Relaxed structures from a DFT study of these cases:
- tetrakis(dimethylamido)titanium adsorbed on amorphous Al2O3 with 7.2 OH per nm²
- the reaction Ti(NMe2)4 → TiC8H24N4(H)* (in which the surface's O-H bond parts, with what it took from the surface in brackets; Ti(NMe2)4 = tetrakis(dimethylamido)titanium) on amorphous Al2O3 with 7.2 OH per nm²
- the reaction O-H* + Ti(NMe2)4 → O-Ti(NMe2)3* + HNMe2 (Ti(NMe2)4 = tetrakis(dimethylamido)titanium) on amorphous Al2O3 with 7.2 OH per nm²

They can include metastable forms and reference structures, such as a clean host or a free molecule. Learned potentials proposed many of the starting structures, and made any amorphous part.

A slab (Al36C8H38N4O61Ti), relaxed in r2SCAN+rVV10 with the first 52 atoms held:
148
Lattice="10.3634 0 0 -0.0736 10.699 0 0 0 32.5" pbc="T T F"
H 0.559 4.656 6
H 9.607 0.713 6.198
H 5.632 10.403 6.731
O 0.467 5.129 6.828
O 9.748 10.666 6.761
H 9.216 6.821 7.071
O 5.081 10.394 7.52
H 5.85 3.325 7.611
H 1.074 0.032 7.696
O 8.667 6.339 7.703
O 9.895 2.857 7.856
O 7.309 9.059 7.923
O 7.394 1.112 8.008
O 5.21 2.731 8.013
O 2.407 3.369 8.13
Al 9.449 4.684 8.081
Al 1.776 5.05 8.104
O 2.843 6.349 8.106
Al 8.641 10.293 8.097
O 1.708 0.529 8.281
Al 1.059 2.227 8.485
Al 5.694 1.061 8.626
O 7.882 4.029 8.639
O 9.609 8.793 8.656
Al 8.473 2.212 8.85
Al 5.698 9.097 8.78
Al 8.071 7.672 8.858
O 3.776 9.044 9.201
Al 3.864 3.176 9.336
O 0.419 4.942 9.326
O 9.387 0.712 9.424
Al 3.141 7.388 9.432
O 4.031 1.361 9.509
O 6.329 7.542 9.528
Al 2.936 10.63 9.5
O 5.972 10.427 9.972
Al 6.879 4.149 10.114
O 0.801 2.328 10.245
O 5.134 4.168 10.174
Al 10.305 8.272 10.16
O 1.593 7.613 10.329
O 9.011 7.104 10.36
O 7.605 2.534 10.503
O 2.728 4.054 10.619
Al 0.226 0.58 10.739
O 4.096 6.629 10.674
Al 0.954 4.024 10.782
O 1.936 10.629 10.955
O 7.274 5.504 11.122
Al 5.875 6.843 11.183
O 9.971 9.604 11.252
Al 4.009 4.947 11.604
Al 5.91 10.126 11.646
Al 8.889 5.94 11.714
O 10.031 4.532 11.94
Al 8.046 1.827 12.082
Al 1.992 7.264 12.074
O 9.76 1.32 12.223
O 6.375 8.439 12.194
O 4.396 10.534 12.495
O 6.898 0.585 12.571
O 2.478 5.646 12.559
O 5.236 5.967 12.62
O 0.273 7.427 12.647
O 4.539 3.541 12.748
Al 2.557 10.392 12.682
Al 10.098 9.121 12.898
O 2.751 8.528 13.049
O 7.722 3.136 13.218
O 2.32 1.426 13.343
O 8.601 5.958 13.518
O 0.894 10.216 13.526
Al 0.419 1.197 13.723
Al 6.048 3.349 13.746
Al 3.509 2.595 13.839
Al 9.535 4.358 13.809
Al 7.061 8.43 13.874
Al 5.327 0.217 14.038
O 8.809 8.629 13.965
Al 2.246 5.342 14.293
Al 5.149 6.115 14.325
O 0.235 2.908 14.359
Al 9.929 6.996 14.407
O 5.109 1.909 14.509
O 0.519 5.473 14.493
H 1.148 3.263 14.667
O 6.589 9.942 14.742
O 2.633 3.74 14.796
O 6.017 4.675 14.908
O 3.494 6.549 14.871
O 6.482 7.125 14.881
Al 2.847 8.313 14.909
O 3.86 9.99 14.908
O 9.456 0.867 14.964
O 0.989 8.007 15.132
O 8.643 4.148 15.441
Al 7.543 5.601 15.54
Al 8.022 10.622 15.56
Al 9.128 2.473 15.843
H 3.86 10.062 15.878
O 8.961 6.803 16.013
H 0.856 8.285 16.046
O 7.51 1.529 16.221
H 6.605 1.852 16.204
H 8.681 7.7 16.321
H 0.693 5.902 16.733
O 2.984 8.578 16.687
O 8.428 9.425 16.76
H 1.603 4.446 17.14
H 5.403 4.208 17.18
H 5.206 6.635 17.242
H 3.08 7.797 17.231
O 9.979 2.4 17.34
H 9.125 9.67 17.372
C 1.166 5.367 17.55
N 7.029 5.55 17.451
H 6.62 7.643 17.553
H 6.926 3.448 17.668
H 10.168 3.25 17.754
C 6.293 4.324 17.807
C 6.153 6.687 17.797
H 2 5.97 17.946
N 0.208 5.079 18.602
Ti 8.803 5.843 18.672
H 0.781 7.714 18.656
H 5.977 4.357 18.854
H 5.895 6.664 18.864
H 0.007 9.294 18.857
N 9.12 7.625 19.235
H 7.918 9.362 19.231
H 8.453 3.135 19.282
C 0.056 8.267 19.251
H 1.352 3.49 19.404
C 0.896 4.44 19.714
C 8.112 8.473 19.843
H 7.168 7.945 19.968
H 1.708 5.088 20.077
C 8.134 3.55 20.242
N 8.211 5.003 20.261
H 0.446 8.353 20.275
H 7.115 3.198 20.447
H 0.221 4.25 20.544
H 8.442 8.81 20.837
H 8.791 3.123 21.012
C 7.954 5.525 21.581
H 8.065 6.607 21.603
H 6.94 5.27 21.921
H 8.655 5.096 22.312

A slab (Al36C8H38N4O61Ti), relaxed in r2SCAN+rVV10 with the first 52 atoms held:
148
Lattice="10.3634 0 0 -0.0736 10.699 0 0 0 32.5" pbc="T T F"
H 0.559 4.656 6
H 9.607 0.713 6.198
H 5.632 10.403 6.731
O 0.467 5.129 6.828
O 9.748 10.666 6.761
H 9.216 6.821 7.071
O 5.081 10.394 7.52
H 5.85 3.325 7.611
H 1.074 0.032 7.696
O 8.667 6.339 7.703
O 9.895 2.857 7.856
O 7.309 9.059 7.923
O 7.394 1.112 8.008
O 5.21 2.731 8.013
O 2.407 3.369 8.13
Al 9.449 4.684 8.081
Al 1.776 5.05 8.104
O 2.843 6.349 8.106
Al 8.641 10.293 8.097
O 1.708 0.529 8.281
Al 1.059 2.227 8.485
Al 5.694 1.061 8.626
O 7.882 4.029 8.639
O 9.609 8.793 8.656
Al 8.473 2.212 8.85
Al 5.698 9.097 8.78
Al 8.071 7.672 8.858
O 3.776 9.044 9.201
Al 3.864 3.176 9.336
O 0.419 4.942 9.326
O 9.387 0.712 9.424
Al 3.141 7.388 9.432
O 4.031 1.361 9.509
O 6.329 7.542 9.528
Al 2.936 10.63 9.5
O 5.972 10.427 9.972
Al 6.879 4.149 10.114
O 0.801 2.328 10.245
O 5.134 4.168 10.174
Al 10.305 8.272 10.16
O 1.593 7.613 10.329
O 9.011 7.104 10.36
O 7.605 2.534 10.503
O 2.728 4.054 10.619
Al 0.226 0.58 10.739
O 4.096 6.629 10.674
Al 0.954 4.024 10.782
O 1.936 10.629 10.955
O 7.274 5.504 11.122
Al 5.875 6.843 11.183
O 9.971 9.604 11.252
Al 4.009 4.947 11.604
Al 8.881 5.935 11.693
Al 5.954 10.144 11.662
O 10.066 4.565 11.97
Al 8.071 1.78 12.058
Al 1.965 7.261 12.07
O 9.817 1.379 12.217
O 6.326 8.41 12.179
O 7.258 0.321 12.454
O 4.454 10.601 12.515
O 2.452 5.639 12.566
O 5.24 5.935 12.604
O 0.266 7.473 12.723
O 4.488 3.554 12.786
Al 2.575 10.384 12.764
Al 10.04 9.175 12.898
O 2.747 8.502 13.011
O 7.575 3.017 13.195
O 2.267 1.46 13.315
O 8.624 5.96 13.502
O 0.861 10.217 13.56
Al 0.412 1.213 13.722
Al 3.449 2.602 13.839
Al 5.978 3.29 13.783
Al 9.715 4.416 13.822
Al 7.013 8.54 13.831
O 8.771 8.678 13.993
Al 5.011 0.128 14.232
Al 2.269 5.364 14.308
Al 5.13 6.125 14.293
O 0.279 2.931 14.385
Al 9.985 7.102 14.484
O 5.002 1.885 14.553
O 0.557 5.555 14.575
H 1.21 3.26 14.717
O 2.613 3.754 14.838
O 6.475 7.152 14.783
O 6.436 9.99 14.755
O 3.474 10.073 14.82
O 6.043 4.702 14.907
O 3.504 6.562 14.851
Al 2.838 8.394 14.871
O 9.409 0.914 14.976
Al 7.633 5.661 15.048
O 8.642 4.185 15.309
O 1.039 8.063 15.303
Al 7.917 10.693 15.527
Al 9.072 2.533 15.806
O 8.834 6.789 15.94
O 7.461 1.619 16.189
H 6.574 1.954 16.327
H 8.493 7.645 16.276
H 0.944 8.072 16.284
H 3.22 10.437 16.494
H 2.251 1.795 16.601
O 3.385 8.281 16.682
H 3.75 7.396 16.767
O 8.238 9.491 16.757
H 1.073 0.505 16.904
C 1.959 1.002 17.298
O 9.914 2.584 17.319
H 4.529 1.544 17.411
H 0.454 5.933 17.36
H 2.207 6.156 17.399
H 8.954 9.672 17.368
N 3.051 0.031 17.46
H 10.107 3.461 17.652
H 5.691 8.372 17.94
C 4.253 0.671 18.014
C 1.287 6.324 17.96
H 5.015 10.666 18.012
H 1.701 1.47 18.243
H 5.63 6.642 18.321
N 1.08 7.745 18.256
H 9.381 7.406 18.504
Ti 2.692 8.842 18.541
C 5.474 7.655 18.732
H 1.344 5.73 18.885
H 4.063 0.995 19.038
C 10.222 7.868 19.038
N 4.13 7.813 19.241
H 9.97 8.909 19.23
H 0.555 0.034 19.395
H 6.219 7.794 19.529
H 3.901 5.819 19.907
H 10.31 7.364 20.013
N 2.236 9.823 20.158
C 3.803 6.851 20.273
C 1.085 10.693 20.302
H 1.459 1.026 20.536
H 2.776 6.993 20.622
H 4.467 6.957 21.143
H 0.435 10.354 21.123
H 3.95 9.31 21.259
C 3.055 9.921 21.351
H 3.441 0.261 21.535
H 2.497 9.598 22.243

A slab (Al36C8H38N4O61Ti), relaxed in r2SCAN+rVV10 with the first 52 atoms held:
148
Lattice="10.3634 0 0 -0.0736 10.699 0 0 0 32.5" pbc="T T F"
H 0.559 4.656 6
H 9.607 0.713 6.198
H 5.632 10.403 6.731
O 0.467 5.129 6.828
O 9.748 10.666 6.761
H 9.216 6.821 7.071
O 5.081 10.394 7.52
H 5.85 3.325 7.611
H 1.074 0.032 7.696
O 8.667 6.339 7.703
O 9.895 2.857 7.856
O 7.309 9.059 7.923
O 7.394 1.112 8.008
O 5.21 2.731 8.013
O 2.407 3.369 8.13
Al 9.449 4.684 8.081
Al 1.776 5.05 8.104
O 2.843 6.349 8.106
Al 8.641 10.293 8.097
O 1.708 0.529 8.281
Al 1.059 2.227 8.485
Al 5.694 1.061 8.626
O 7.882 4.029 8.639
O 9.609 8.793 8.656
Al 8.473 2.212 8.85
Al 5.698 9.097 8.78
Al 8.071 7.672 8.858
O 3.776 9.044 9.201
Al 3.864 3.176 9.336
O 0.419 4.942 9.326
O 9.387 0.712 9.424
Al 3.141 7.388 9.432
O 4.031 1.361 9.509
O 6.329 7.542 9.528
Al 2.936 10.63 9.5
O 5.972 10.427 9.972
Al 6.879 4.149 10.114
O 0.801 2.328 10.245
O 5.134 4.168 10.174
Al 10.305 8.272 10.16
O 1.593 7.613 10.329
O 9.011 7.104 10.36
O 7.605 2.534 10.503
O 2.728 4.054 10.619
Al 0.226 0.58 10.739
O 4.096 6.629 10.674
Al 0.954 4.024 10.782
O 1.936 10.629 10.955
O 7.274 5.504 11.122
Al 5.875 6.843 11.183
O 9.971 9.604 11.252
Al 4.009 4.947 11.604
Al 5.901 10.124 11.642
Al 8.883 5.94 11.69
O 10.032 4.584 11.898
Al 8.027 1.827 12.083
Al 2.003 7.266 12.084
O 9.718 1.26 12.232
O 6.397 8.451 12.192
O 4.404 10.52 12.504
O 6.874 0.588 12.577
O 2.491 5.647 12.576
O 5.243 5.974 12.622
O 0.291 7.434 12.675
Al 2.567 10.394 12.692
O 4.545 3.566 12.778
Al 10.109 9.131 12.892
O 2.747 8.536 13.068
O 7.685 3.162 13.164
O 2.384 1.382 13.389
O 8.62 5.935 13.51
O 0.88 10.23 13.547
Al 0.408 1.215 13.736
Al 6.058 3.332 13.78
Al 9.645 4.332 13.76
Al 3.541 2.582 13.857
O 0.419 2.98 13.926
Al 7.091 8.498 13.873
Al 5.382 0.234 14.032
O 8.842 8.63 13.969
H 1.28 3.285 14.341
Al 2.281 5.352 14.322
Al 5.16 6.13 14.326
Al 9.997 7.03 14.446
O 5.119 1.912 14.513
O 0.554 5.493 14.519
O 2.684 3.745 14.834
O 6.516 7.141 14.815
O 6.674 9.999 14.757
O 6.089 4.709 14.924
O 3.526 6.559 14.874
Al 2.892 8.324 14.93
O 3.97 9.94 14.927
O 9.544 1.054 15.111
Al 7.681 5.629 15.097
O 1.032 8.018 15.193
O 8.711 4.136 15.354
Al 8.174 0.009 15.59
O 8.892 6.755 15.946
H 4.029 9.964 15.898
H 0.942 8.199 16.137
O 7.51 1.585 16.185
Al 9.13 2.62 16.201
H 1.29 3.095 16.234
H 8.587 7.61 16.315
H 6.717 1.758 16.692
O 0.499 2.867 16.741
O 3.062 8.556 16.706
O 8.487 9.491 16.776
H 0.845 5.419 17.123
H 2.604 5.618 17.166
H 0.539 0.438 17.275
H 3.203 7.782 17.251
H 9.2 9.666 17.393
H 2.022 10.447 17.735
C 1.701 5.521 17.793
H 9.11 5.047 17.877
H 7.426 4.521 17.983
C 1.144 0.127 18.129
N 8.864 2.956 18.16
H 1.588 6.471 18.346
C 8.441 4.347 18.382
H 0.585 9.963 18.623
H 6.945 2.197 18.692
N 1.816 4.4 18.691
H 8.276 1.035 18.824
Ti 0.566 2.947 18.8
H 3.908 4.507 18.925
C 8.007 2.084 18.962
N 1.332 1.215 19.066
C 2.986 4.506 19.528
H 8.417 4.583 19.452
H 3.25 0.621 19.718
H 8.088 2.329 20.023
C 2.248 0.837 20.118
H 2.982 5.439 20.115
H 3.04 3.672 20.227
H 0.472 5.333 20.645
H 1.833 10.626 20.635
N 0.163 3.258 20.694
H 2.332 1.631 20.859
H 10.063 1.264 21.166
C 0.16 4.553 21.34
C 10.094 2.247 21.636
H 9.524 4.817 21.723
H 9.095 2.463 22.046
H 0.839 4.572 22.207
H 0.412 2.192 22.5

A slab (Al36C8H38N4O61Ti), relaxed in r2SCAN+rVV10 with the first 52 atoms held:
148
Lattice="10.3634 0 0 -0.0736 10.699 0 0 0 32.5" pbc="T T F"
H 0.559 4.656 6
H 9.607 0.713 6.198
H 5.632 10.403 6.731
O 0.467 5.129 6.828
O 9.748 10.666 6.761
H 9.216 6.821 7.071
O 5.081 10.394 7.52
H 5.85 3.325 7.611
H 1.074 0.032 7.696
O 8.667 6.339 7.703
O 9.895 2.857 7.856
O 7.309 9.059 7.923
O 7.394 1.112 8.008
O 5.21 2.731 8.013
O 2.407 3.369 8.13
Al 9.449 4.684 8.081
Al 1.776 5.05 8.104
O 2.843 6.349 8.106
Al 8.641 10.293 8.097
O 1.708 0.529 8.281
Al 1.059 2.227 8.485
Al 5.694 1.061 8.626
O 7.882 4.029 8.639
O 9.609 8.793 8.656
Al 8.473 2.212 8.85
Al 5.698 9.097 8.78
Al 8.071 7.672 8.858
O 3.776 9.044 9.201
Al 3.864 3.176 9.336
O 0.419 4.942 9.326
O 9.387 0.712 9.424
Al 3.141 7.388 9.432
O 4.031 1.361 9.509
O 6.329 7.542 9.528
Al 2.936 10.63 9.5
O 5.972 10.427 9.972
Al 6.879 4.149 10.114
O 0.801 2.328 10.245
O 5.134 4.168 10.174
Al 10.305 8.272 10.16
O 1.593 7.613 10.329
O 9.011 7.104 10.36
O 7.605 2.534 10.503
O 2.728 4.054 10.619
Al 0.226 0.58 10.739
O 4.096 6.629 10.674
Al 0.954 4.024 10.782
O 1.936 10.629 10.955
O 7.274 5.504 11.122
Al 5.875 6.843 11.183
O 9.971 9.604 11.252
Al 4.009 4.947 11.604
Al 5.91 10.126 11.646
Al 8.889 5.94 11.714
O 10.03 4.531 11.94
Al 8.045 1.827 12.083
Al 1.992 7.264 12.074
O 9.76 1.32 12.221
O 6.374 8.438 12.194
O 4.396 10.533 12.494
O 6.896 0.586 12.571
O 2.477 5.645 12.559
O 5.236 5.967 12.62
O 0.272 7.427 12.646
O 4.539 3.542 12.749
Al 2.557 10.392 12.683
Al 10.097 9.121 12.898
O 2.751 8.527 13.049
O 7.722 3.136 13.219
O 2.319 1.427 13.342
O 8.6 5.956 13.517
O 0.893 10.216 13.526
Al 0.419 1.196 13.722
Al 6.048 3.349 13.746
Al 3.508 2.596 13.839
Al 9.533 4.356 13.809
Al 7.061 8.429 13.874
Al 5.326 0.217 14.038
O 8.808 8.628 13.963
Al 2.245 5.341 14.294
Al 5.149 6.114 14.325
O 0.234 2.908 14.358
Al 9.927 6.996 14.406
O 5.109 1.909 14.509
O 0.518 5.473 14.492
H 1.146 3.262 14.668
O 6.588 9.943 14.741
O 2.631 3.739 14.797
O 6.018 4.675 14.909
O 3.494 6.548 14.87
O 6.48 7.125 14.882
Al 2.846 8.311 14.909
O 3.859 9.99 14.907
O 9.453 0.866 14.958
O 0.988 8.005 15.132
O 8.644 4.147 15.444
Al 7.544 5.602 15.542
Al 8.02 10.622 15.561
Al 9.13 2.471 15.842
H 3.858 10.063 15.877
O 8.957 6.806 16.008
H 0.856 8.275 16.049
O 7.509 1.529 16.222
H 6.605 1.852 16.204
H 8.68 7.703 16.318
H 0.65 5.854 16.727
O 2.984 8.578 16.686
O 8.428 9.425 16.759
H 5.409 4.199 17.183
H 1.574 4.419 17.17
H 5.199 6.627 17.24
H 3.08 7.799 17.233
O 9.989 2.378 17.333
H 9.124 9.671 17.372
N 7.027 5.552 17.453
C 1.131 5.347 17.557
H 6.608 7.642 17.554
H 6.939 3.449 17.667
H 10.156 3.221 17.771
C 6.3 4.32 17.808
C 6.144 6.684 17.797
H 1.961 5.969 17.932
N 0.179 5.078 18.62
Ti 8.78 5.851 18.69
H 0.767 7.71 18.668
H 5.989 4.35 18.856
H 5.885 6.659 18.864
H 0.005 9.296 18.869
N 9.104 7.636 19.242
H 7.922 9.387 19.235
H 8.441 3.146 19.305
C 0.045 8.268 19.262
H 1.335 3.513 19.452
C 0.872 4.466 19.744
C 8.1 8.493 19.845
H 7.148 7.975 19.957
H 1.678 5.127 20.094
C 8.122 3.56 20.265
N 8.185 5.013 20.279
H 0.434 8.349 20.287
H 7.106 3.198 20.473
H 0.199 4.288 20.577
H 8.424 8.82 20.843
H 8.784 3.14 21.034
C 7.928 5.54 21.599
H 8.021 6.623 21.613
H 6.92 5.271 21.945
H 8.64 5.127 22.328

A slab (Al36C8H38N4O61Ti), relaxed in r2SCAN+rVV10 with the first 52 atoms held:
148
Lattice="10.3634 0 0 -0.0736 10.699 0 0 0 32.5" pbc="T T F"
H 0.559 4.656 6
H 9.607 0.713 6.198
H 5.632 10.403 6.731
O 0.467 5.129 6.828
O 9.748 10.666 6.761
H 9.216 6.821 7.071
O 5.081 10.394 7.52
H 5.85 3.325 7.611
H 1.074 0.032 7.696
O 8.667 6.339 7.703
O 9.895 2.857 7.856
O 7.309 9.059 7.923
O 7.394 1.112 8.008
O 5.21 2.731 8.013
O 2.407 3.369 8.13
Al 9.449 4.684 8.081
Al 1.776 5.05 8.104
O 2.843 6.349 8.106
Al 8.641 10.293 8.097
O 1.708 0.529 8.281
Al 1.059 2.227 8.485
Al 5.694 1.061 8.626
O 7.882 4.029 8.639
O 9.609 8.793 8.656
Al 8.473 2.212 8.85
Al 5.698 9.097 8.78
Al 8.071 7.672 8.858
O 3.776 9.044 9.201
Al 3.864 3.176 9.336
O 0.419 4.942 9.326
O 9.387 0.712 9.424
Al 3.141 7.388 9.432
O 4.031 1.361 9.509
O 6.329 7.542 9.528
Al 2.936 10.63 9.5
O 5.972 10.427 9.972
Al 6.879 4.149 10.114
O 0.801 2.328 10.245
O 5.134 4.168 10.174
Al 10.305 8.272 10.16
O 1.593 7.613 10.329
O 9.011 7.104 10.36
O 7.605 2.534 10.503
O 2.728 4.054 10.619
Al 0.226 0.58 10.739
O 4.096 6.629 10.674
Al 0.954 4.024 10.782
O 1.936 10.629 10.955
O 7.274 5.504 11.122
Al 5.875 6.843 11.183
O 9.971 9.604 11.252
Al 4.009 4.947 11.604
Al 5.897 10.119 11.644
Al 8.891 5.93 11.714
O 10.056 4.547 11.949
Al 8.024 1.828 12.091
Al 1.995 7.279 12.076
O 9.735 1.312 12.203
O 6.371 8.443 12.205
O 4.394 10.547 12.499
O 6.874 0.575 12.589
O 2.475 5.649 12.559
O 5.236 5.974 12.621
O 0.29 7.447 12.663
Al 2.558 10.4 12.681
O 4.511 3.587 12.791
Al 10.113 9.144 12.904
O 2.763 8.53 13.063
O 7.662 3.129 13.205
O 2.313 1.454 13.305
O 8.626 5.965 13.506
O 0.91 10.25 13.512
Al 0.402 1.249 13.703
Al 3.527 2.555 13.8
Al 6.04 3.365 13.786
Al 9.593 4.372 13.847
Al 7.07 8.45 13.887
Al 5.382 0.232 14.028
O 8.817 8.663 13.967
Al 2.233 5.389 14.284
Al 5.145 6.138 14.322
O 0.172 2.913 14.356
Al 9.925 7.018 14.416
O 5.089 1.916 14.507
O 0.541 5.515 14.558
H 1.609 3.348 14.827
O 2.573 3.71 14.796
O 6.623 9.96 14.782
O 5.985 4.695 14.939
O 3.48 6.543 14.871
O 6.456 7.154 14.895
Al 2.843 8.338 14.927
O 3.884 10.007 14.905
O 9.511 0.818 14.96
O 0.976 8.06 15.159
O 8.622 4.167 15.44
Al 7.537 5.615 15.553
Al 8.108 10.587 15.593
Al 9.257 2.502 15.766
O 8.897 6.839 15.945
H 0.701 8.554 15.942
H 3.881 10.12 15.869
O 7.653 1.495 16.269
H 8.703 7.761 16.254
H 6.81 1.808 16.592
O 3.087 8.574 16.688
O 8.664 9.392 16.736
H 4.816 5.233 17.129
H 5.283 6.934 17.152
O 10.126 2.605 17.272
H 6.335 3.532 17.299
H 0.693 6.049 17.319
H 2.82 7.849 17.255
H 5.967 8.822 17.312
N 6.883 5.549 17.476
C 5.468 5.967 17.615
H 8.317 9.315 17.638
H 0.037 1.787 17.686
H 9.836 4.953 17.923
H 7.97 3.774 17.961
C 6.948 4.155 17.962
C 0.143 5.762 18.224
C 6.043 9.182 18.338
H 6.183 10.273 18.291
H 0.872 8.368 18.357
H 5.166 6.014 18.669
Ti 7.922 6.813 18.776
N 9.794 6.893 18.784
H 5.081 8.997 18.836
H 6.538 4.078 18.973
H 0.849 5.344 18.956
N 7.154 8.563 19.046
C 0.296 7.966 19.204
H 10.086 8.791 19.629
H 1.017 7.621 19.96
H 7.736 10.25 20.18
C 7.393 9.216 20.324
N 7.567 5.967 20.448
H 9.401 4.964 20.608
H 5.675 6.859 20.667
H 8.151 8.68 20.898
H 6.477 9.252 20.929
C 8.454 5.057 21.137
C 6.307 6.108 21.145
H 8.011 4.052 21.218
H 5.745 5.16 21.173
H 8.662 5.402 22.161
H 6.467 6.417 22.188

A slab (Al36C8H38N4O61Ti), relaxed in r2SCAN+rVV10 with the first 52 atoms held:
148
Lattice="10.3634 0 0 -0.0736 10.699 0 0 0 32.5" pbc="T T F"
H 0.559 4.656 6
H 9.607 0.713 6.198
H 5.632 10.403 6.731
O 0.467 5.129 6.828
O 9.748 10.666 6.761
H 9.216 6.821 7.071
O 5.081 10.394 7.52
H 5.85 3.325 7.611
H 1.074 0.032 7.696
O 8.667 6.339 7.703
O 9.895 2.857 7.856
O 7.309 9.059 7.923
O 7.394 1.112 8.008
O 5.21 2.731 8.013
O 2.407 3.369 8.13
Al 9.449 4.684 8.081
Al 1.776 5.05 8.104
O 2.843 6.349 8.106
Al 8.641 10.293 8.097
O 1.708 0.529 8.281
Al 1.059 2.227 8.485
Al 5.694 1.061 8.626
O 7.882 4.029 8.639
O 9.609 8.793 8.656
Al 8.473 2.212 8.85
Al 5.698 9.097 8.78
Al 8.071 7.672 8.858
O 3.776 9.044 9.201
Al 3.864 3.176 9.336
O 0.419 4.942 9.326
O 9.387 0.712 9.424
Al 3.141 7.388 9.432
O 4.031 1.361 9.509
O 6.329 7.542 9.528
Al 2.936 10.63 9.5
O 5.972 10.427 9.972
Al 6.879 4.149 10.114
O 0.801 2.328 10.245
O 5.134 4.168 10.174
Al 10.305 8.272 10.16
O 1.593 7.613 10.329
O 9.011 7.104 10.36
O 7.605 2.534 10.503
O 2.728 4.054 10.619
Al 0.226 0.58 10.739
O 4.096 6.629 10.674
Al 0.954 4.024 10.782
O 1.936 10.629 10.955
O 7.274 5.504 11.122
Al 5.875 6.843 11.183
O 9.971 9.604 11.252
Al 4.009 4.947 11.604
Al 5.884 10.125 11.644
Al 8.892 5.932 11.7
O 10.053 4.548 11.949
Al 8.015 1.817 12.089
Al 1.991 7.272 12.081
O 9.739 1.321 12.211
O 6.369 8.452 12.195
O 4.386 10.533 12.509
O 6.885 0.556 12.579
O 2.478 5.654 12.564
O 5.232 5.973 12.622
O 0.271 7.42 12.664
Al 2.548 10.396 12.688
O 4.529 3.56 12.753
Al 10.092 9.122 12.896
O 2.732 8.536 13.068
O 7.641 3.125 13.184
O 2.311 1.419 13.324
O 8.61 5.917 13.513
O 0.871 10.225 13.539
Al 0.386 1.205 13.717
Al 3.499 2.584 13.807
Al 6.017 3.329 13.783
Al 9.664 4.347 13.809
Al 7.064 8.511 13.874
O 8.814 8.6 13.95
Al 5.344 0.233 14.053
O 0.315 2.919 14.299
Al 2.264 5.357 14.302
Al 5.128 6.141 14.325
O 5.068 1.912 14.498
O 0.545 5.504 14.536
Al 9.957 7.033 14.451
H 1.243 3.249 14.617
O 2.645 3.746 14.769
O 6.489 7.146 14.805
O 6.623 9.995 14.794
O 9.393 0.938 14.94
O 6.042 4.713 14.916
O 3.492 6.567 14.883
Al 2.848 8.334 14.937
O 3.894 9.973 14.923
Al 7.639 5.624 15.096
O 0.986 8.035 15.176
O 8.652 4.13 15.353
Al 8.025 10.685 15.681
Al 9.105 2.5 15.916
O 8.859 6.738 15.941
H 3.925 10.037 15.894
H 0.852 8.315 16.09
H 8.569 7.589 16.332
O 7.603 1.552 16.438
O 3.002 8.592 16.709
O 8.488 9.409 16.779
H 4.334 3.497 17.042
H 2.74 2.75 17.243
H 7.017 1.677 17.26
O 10.157 2.53 17.286
H 3.08 7.823 17.273
H 0.327 3.313 17.426
H 2.927 4.508 17.363
H 6.352 6.29 17.353
H 4.402 0.975 17.524
H 9.107 9.634 17.476
H 5.58 10.41 17.537
C 3.398 3.546 17.617
H 8.364 4.874 17.874
C 5.153 0.481 18.145
H 4.873 6.007 18.283
C 5.963 6.013 18.346
N 6.115 1.452 18.657
H 7.648 0.007 18.835
N 6.453 4.733 18.791
C 7.899 4.669 18.848
H 4.553 10.644 18.947
N 3.64 3.428 19.04
H 6.266 6.823 19.027
H 8.239 3.675 19.155
C 7.14 0.768 19.443
Ti 5.477 3.209 19.376
H 1.737 2.682 19.544
H 8.304 5.4 19.566
H 1.91 4.438 19.682
H 7.898 1.471 19.794
C 2.435 3.481 19.828
H 6.714 0.254 20.316
H 2.67 3.385 20.888
H 4.581 1.376 21.199
N 5.689 3.162 21.258
H 6.796 4.891 21.624
C 5.078 2.03 21.924
C 6.364 4.052 22.169
H 5.82 1.426 22.465
H 4.32 2.353 22.651
H 7.171 3.538 22.712
H 5.671 4.453 22.923
